Relaxed structures: FrK2F3

The amount of Cl in FrK2F3 was varied, by putting it in place of one F atom (next to 6 K) in cells of 54, 24 and 12 atoms. In each cell the atoms and the lattice relaxed.

FrK2F3 (P-3m1), relaxed in HSE06 (our DFT code):
{"group": "P-3m1", "cell": {"a": 3.994, "c": 9.843}, "sites": [["F", "1b", 0, 0, 0.5], ["F", "2d", "1/3", "2/3", 0.1986], ["Fr", "1a", 0, 0, 0], ["K", "2d", "1/3", "2/3", 0.6504]]}

FrK2F3 (P-3m1), relaxed in r2SCAN+SOC (our DFT code):
{"group": "P-3m1", "cell": {"a": 3.967, "c": 9.689}, "sites": [["F", "1b", 0, 0, 0.5], ["F", "2d", "1/3", "2/3", 0.2013], ["Fr", "1a", 0, 0, 0], ["K", "2d", "1/3", "2/3", 0.6491]]}

FrK2F3 (P-3m1), relaxed in HSE12s (VASP):
{"group": "P-3m1", "cell": {"a": 3.966, "c": 9.791}, "sites": [["F", "1b", 0, 0, 0.5], ["F", "2d", "1/3", "2/3", 0.1987], ["Fr", "1a", 0, 0, 0], ["K", "2d", "1/3", "2/3", 0.6504]]}

Cl substituting for F (next to 6 K) in FrK2F3 (P-3m1), 3.7% Cl, relaxed in HSE06 (our DFT code):
{"group": "R-3m", "cell": {"a": 12.084, "c": 29.681}, "sites": [["Cl", "3b", 0, 0, 0.5], ["F", "6c", 0, 0, 0.167], ["F", "18g", 0, 0.3375, 0.5], ["F", "18h", 0.1048, 0.5524, 0.2679], ["F", "18h", 0.1085, 0.2169, 0.2688], ["F", "18h", 0.1111, 0.2221, 0.9341], ["Fr", "3a", 0, 0, 0], ["Fr", "6c", 0, 0, 0.3373], ["Fr", "18f", 0, 0.3319, 0], ["K", "18h", 0.092, 0.546, 0.1136], ["K", "18h", 0.1108, 0.2217, 0.1165], ["K", "18h", 0.1108, 0.2217, 0.7828]]}

Cl substituting for F (next to 6 K) in FrK2F3 (P-3m1), 3.7% Cl, relaxed in PBEsol (our DFT code):
{"group": "R-3m", "cell": {"a": 11.888, "c": 29.339}, "sites": [["Cl", "3a", 0, 0, 0], ["F", "6c", 0, 0, 0.3328], ["F", "18f", 0, 0.3374, 0], ["F", "18h", 0.1057, 0.5528, 0.7678], ["F", "18h", 0.1081, 0.2161, 0.769], ["F", "18h", 0.111, 0.222, 0.4341], ["Fr", "3b", 0, 0, 0.5], ["Fr", "6c", 0, 0, 0.164], ["Fr", "18g", 0, 0.3319, 0.5], ["K", "18h", 0.0932, 0.5466, 0.6127], ["K", "18h", 0.1109, 0.2217, 0.6166], ["K", "18h", 0.1109, 0.2219, 0.2826]]}

Cl substituting for F (next to 6 K) in FrK2F3 (P-3m1), 3.7% Cl, relaxed in r2SCAN (our DFT code):
{"group": "R-3m", "cell": {"a": 11.985, "c": 29.339}, "sites": [["Cl", "3b", 0, 0, 0.5], ["F", "6c", 0, 0, 0.1672], ["F", "18g", 0, 0.3372, 0.5], ["F", "18h", 0.1049, 0.5525, 0.2666], ["F", "18h", 0.1075, 0.2149, 0.2683], ["F", "18h", 0.111, 0.2221, 0.9331], ["Fr", "3a", 0, 0, 0], ["Fr", "6c", 0, 0, 0.3371], ["Fr", "18f", 0, 0.332, 0], ["K", "18h", 0.0919, 0.5459, 0.1132], ["K", "18h", 0.1108, 0.2216, 0.117], ["K", "18h", 0.1109, 0.2218, 0.783]]}

Cl substituting for F (next to 6 K) in FrK2F3 (P-3m1), 3.7% Cl, relaxed in r2SCAN+SOC (our DFT code):
{"group": "R-3m", "cell": {"a": 11.982, "c": 29.313}, "sites": [["Cl", "3b", 0, 0, 0.5], ["F", "6c", 0, 0, 0.1672], ["F", "18g", 0, 0.3372, 0.5], ["F", "18h", 0.1048, 0.5524, 0.2667], ["F", "18h", 0.1075, 0.2149, 0.2684], ["F", "18h", 0.1111, 0.2221, 0.9332], ["Fr", "3a", 0, 0, 0], ["Fr", "6c", 0, 0, 0.3373], ["Fr", "18f", 0, 0.332, 0], ["K", "18h", 0.0917, 0.5459, 0.1133], ["K", "18h", 0.1108, 0.2216, 0.117], ["K", "18h", 0.1109, 0.2217, 0.783]]}

Cl substituting for F (next to 6 K) in FrK2F3 (P-3m1), 3.7% Cl, relaxed in HSE12s (VASP):
{"group": "R-3m", "cell": {"a": 12.007, "c": 29.543}, "sites": [["Cl", "3b", 0, 0, 0.5], ["F", "6c", 0, 0, 0.1671], ["F", "18g", 0, 0.3374, 0.5], ["F", "18h", 0.1051, 0.5526, 0.2678], ["F", "18h", 0.1082, 0.2165, 0.2689], ["F", "18h", 0.111, 0.2221, 0.934], ["Fr", "3a", 0, 0, 0], ["Fr", "6c", 0, 0, 0.3368], ["Fr", "18f", 0, 0.3319, 0], ["K", "18h", 0.0922, 0.5461, 0.1132], ["K", "18h", 0.1108, 0.2217, 0.1165], ["K", "18h", 0.1109, 0.2218, 0.7827]]}

Cl substituting for F (next to 6 K) in FrK2F3 (P-3m1), 8.33% Cl, relaxed in HSE06 (our DFT code):
{"group": "P-3m1", "cell": {"a": 8.133, "c": 9.993}, "sites": [["Cl", "1b", 0, 0, 0.5], ["F", "2d", "1/3", "2/3", 0.8077], ["F", "3f", 0, 0.5, 0.5], ["F", "6i", 0.1689, 0.3377, 0.1927], ["Fr", "1a", 0, 0, 0], ["Fr", "3e", 0, 0.5, 0], ["K", "2d", "1/3", "2/3", 0.3484], ["K", "6i", 0.1767, 0.3535, 0.6615]]}

Cl substituting for F (next to 6 K) in FrK2F3 (P-3m1), 8.33% Cl, relaxed in PBEsol (our DFT code):
{"group": "P-3m1", "cell": {"a": 7.999, "c": 9.861}, "sites": [["Cl", "1b", 0, 0, 0.5], ["F", "2d", "1/3", "2/3", 0.81], ["F", "3f", 0, 0.5, 0.5], ["F", "6i", 0.1684, 0.3368, 0.1935], ["Fr", "1a", 0, 0, 0], ["Fr", "3e", 0, 0.5, 0], ["K", "2d", "1/3", "2/3", 0.3486], ["K", "6i", 0.1766, 0.3533, 0.6626]]}

Cl substituting for F (next to 6 K) in FrK2F3 (P-3m1), 8.33% Cl, relaxed in r2SCAN (our DFT code):
{"group": "P-3m1", "cell": {"a": 8.062, "c": 9.882}, "sites": [["Cl", "1b", 0, 0, 0.5], ["F", "2d", "1/3", "2/3", 0.8079], ["F", "3f", 0, 0.5, 0.5], ["F", "6i", 0.1686, 0.3371, 0.196], ["Fr", "1a", 0, 0, 0], ["Fr", "3e", 0, 0.5, 0], ["K", "2d", "1/3", "2/3", 0.3496], ["K", "6i", 0.177, 0.354, 0.6619]]}

Cl substituting for F (next to 6 K) in FrK2F3 (P-3m1), 8.33% Cl, relaxed in r2SCAN+SOC (our DFT code):
{"group": "P-3m1", "cell": {"a": 8.061, "c": 9.876}, "sites": [["Cl", "1b", 0, 0, 0.5], ["F", "2d", "1/3", "2/3", 0.8082], ["F", "3f", 0, 0.5, 0.5], ["F", "6i", 0.1686, 0.3372, 0.1958], ["Fr", "1a", 0, 0, 0], ["Fr", "3e", 0, 0.5, 0], ["K", "2d", "1/3", "2/3", 0.3497], ["K", "6i", 0.1771, 0.3542, 0.6618]]}

Cl substituting for F (next to 6 K) in FrK2F3 (P-3m1), 8.33% Cl, relaxed in HSE12s (VASP):
{"group": "P-3m1", "cell": {"a": 8.081, "c": 9.944}, "sites": [["Cl", "1b", 0, 0, 0.5], ["F", "2d", "1/3", "2/3", 0.8084], ["F", "3f", 0, 0.5, 0.5], ["F", "6i", 0.1688, 0.3375, 0.1932], ["Fr", "1a", 0, 0, 0], ["Fr", "3e", 0, 0.5, 0], ["K", "2d", "1/3", "2/3", 0.3485], ["K", "6i", 0.1768, 0.3535, 0.6619]]}

Cl substituting for F (next to 6 K) in FrK2F3 (P-3m1), 16.7% Cl, relaxed in HSE06 (our DFT code):
12
Lattice="2.0491 3.5491 0 -4.0982 0 0 0 0 20.322" pbc="T T T"
F -2.049 1.183 1.637
K 0 2.366 3.106
Cl 0 0 5.081
K -2.049 1.183 7.055
F 0 2.366 8.524
Fr 0 0 10.437
F -2.049 1.183 12.349
K 0 2.366 13.801
F 0 0 15.242
K -2.049 1.183 16.682
F 0 2.366 18.134
Fr 0 0 20.046

Cl substituting for F (next to 6 K) in FrK2F3 (P-3m1), 16.7% Cl, relaxed in PBEsol (our DFT code):
12
Lattice="2.0153 3.4905 0 -4.0305 0 0 0 0 20.0541" pbc="T T T"
F -2.015 1.164 1.615
K 0 2.327 3.059
Cl 0 0 5.014
K -2.015 1.164 6.968
F 0 2.327 8.412
Fr 0 0 10.301
F -2.015 1.164 12.187
K 0 2.327 13.616
F 0 0 15.041
K -2.015 1.164 16.465
F 0 2.327 17.894
Fr 0 0 19.78

Cl substituting for F (next to 6 K) in FrK2F3 (P-3m1), 16.7% Cl, relaxed in r2SCAN (our DFT code):
12
Lattice="2.0348 3.5244 0 -4.0697 0 0 0 0 20.0178" pbc="T T T"
F -2.035 1.175 1.611
K 0 2.35 3.039
Cl 0 0 5.004
K -2.035 1.175 6.97
F 0 2.35 8.398
Fr 0 0 10.309
F -2.035 1.175 12.217
K 0 2.35 13.621
F 0 0 15.013
K -2.035 1.175 16.406
F 0 2.35 17.81
Fr 0 0 19.717

Cl substituting for F (next to 6 K) in FrK2F3 (P-3m1), 16.7% Cl, relaxed in r2SCAN+SOC (our DFT code):
12
Lattice="2.0335 3.5221 0 -4.0669 0 0 0 0 20.0147" pbc="T T T"
F -2.033 1.174 1.608
K 0 2.348 3.037
Cl 0 0 5.004
K -2.033 1.174 6.971
F 0 2.348 8.399
Fr 0 0 10.307
F -2.033 1.174 12.213
K 0 2.348 13.618
F 0 0 15.011
K -2.033 1.174 16.404
F 0 2.348 17.809
Fr 0 0 19.715

Cl substituting for F (next to 6 K) in FrK2F3 (P-3m1), 16.7% Cl, relaxed in HSE12s (VASP):
12
Lattice="2.0369 3.528 0 -4.0738 0 0 0 0 20.219" pbc="T T T"
F -2.037 1.176 1.62
K 0 2.352 3.08
Cl 0 0 5.055
K -2.037 1.176 7.029
F 0 2.352 8.489
Fr 0 0 10.392
F -2.037 1.176 12.294
K 0 2.352 13.735
F 0 0 15.164
K -2.037 1.176 16.593
F 0 2.352 18.035
Fr 0 0 19.936
